Relaxed crystal structures

La2(CN2)NBr (Cmmm), relaxed in r2SCAN:
{"group": "Cmmm", "cell": {"a": 9.713, "b": 13.653, "c": 3.97}, "sites": [["La", "4g", 0.2165, 0, 0], ["La", "4j", 0, 0.3634, 0.5], ["C", "4e", 0.25, 0.25, 0], ["N", "4h", 0.3463, 0, 0.5], ["N", "8p", 0.1739, 0.3219, 0], ["Br", "4j", 0, 0.1258, 0.5]]}

Ba2(CN2)Br2 (C2/m), relaxed in r2SCAN:
{"group": "C2/m", "cell": {"a": 10.373, "b": 4.683, "c": 7.778, "beta": 96.32}, "sites": [["Ba", "4i", 0.3236, 0, 0.2144], ["C", "2a", 0, 0, 0], ["N", "4i", 0.8897, 0, 0.0449], ["Br", "4i", 0.6339, 0, 0.3478]]}

Ba2OsN4 (P21/m), relaxed in r2SCAN:
{"group": "P2_1/m", "cell": {"a": 6.18, "b": 5.976, "c": 7.962, "beta": 108.44}, "sites": [["Ba", "2e", 0.7948, 0.25, 0.4806], ["Ba", "2e", 0.2922, 0.75, 0.0573], ["Os", "2e", 0.2244, 0.25, 0.283], ["N", "2e", 0.3588, 0.25, 0.5171], ["N", "2e", 0.4353, 0.25, 0.1727], ["N", "4f", 0.0456, 0.0108, 0.222]]}

CsTaWN4 (P31c), relaxed in r2SCAN:
{"group": "P31c", "cell": {"a": 5.951, "c": 9.816}, "sites": [["Cs", "2a", 0, 0, 0.25], ["Ta", "2b", "1/3", "2/3", 0.0578], ["W", "2b", "1/3", "2/3", 0.4409], ["N", "2b", "1/3", "2/3", 0.2528], ["N", "6c", 0.5936, 0.0076, 0.9989]]}

CsTaWN4 (P63), relaxed in r2SCAN:
{"group": "P6_3", "cell": {"a": 5.95, "c": 9.825}, "sites": [["Cs", "2a", 0, 0, 0.25], ["Ta", "2b", "1/3", "2/3", 0.0577], ["W", "2b", "1/3", "2/3", 0.4405], ["N", "2b", "1/3", "2/3", 0.2526], ["N", "6c", 0.5934, 0.0076, 0.9986]]}

CsNbWN4 (P63), relaxed in r2SCAN:
{"group": "P6_3", "cell": {"a": 5.943, "c": 9.824}, "sites": [["Cs", "2a", 0, 0, 0.25], ["Nb", "2b", "1/3", "2/3", 0.0588], ["W", "2b", "1/3", "2/3", 0.4421], ["N", "2b", "1/3", "2/3", 0.2541], ["N", "6c", 0.5962, 0.0079, 1.0002]]}

CsNbMoN4 (P63), relaxed in r2SCAN:
{"group": "P6_3", "cell": {"a": 5.923, "c": 9.8}, "sites": [["Cs", "2a", 0, 0, 0.25], ["Nb", "2b", "1/3", "2/3", 0.0569], ["Mo", "2b", "1/3", "2/3", 0.4405], ["N", "2b", "1/3", "2/3", 0.2525], ["N", "6c", 0.5986, 0.0088, -0.0019]]}

CsNbMoN4 (F-43m), relaxed in r2SCAN:
{"group": "F-43m", "cell": {"a": 8.682}, "sites": [["Cs", "4a", 0, 0, 0], ["Nb", "4c", 0.25, 0.25, 0.25], ["Mo", "4b", 0.5, 0.5, 0.5], ["N", "16e", 0.3776, 0.3776, 0.3776]]}

KNbMoN4 (I-4), relaxed in r2SCAN:
{"group": "I-4", "cell": {"a": 5.77, "c": 8.571}, "sites": [["K", "2b", 0, 0, 0.5], ["Nb", "2c", 0, 0.5, 0.25], ["Mo", "2a", 0, 0, 0], ["N", "8g", 0.0975, 0.2441, 0.1224]]}

CsNbMoN4 (P31c), relaxed in r2SCAN:
{"group": "P31c", "cell": {"a": 5.921, "c": 9.789}, "sites": [["Cs", "2a", 0, 0, 0.25], ["Nb", "2b", "1/3", "2/3", 0.0568], ["Mo", "2b", "1/3", "2/3", 0.4406], ["N", "2b", "1/3", "2/3", 0.2525], ["N", "6c", 0.5994, 0.0088, 0.9982]]}
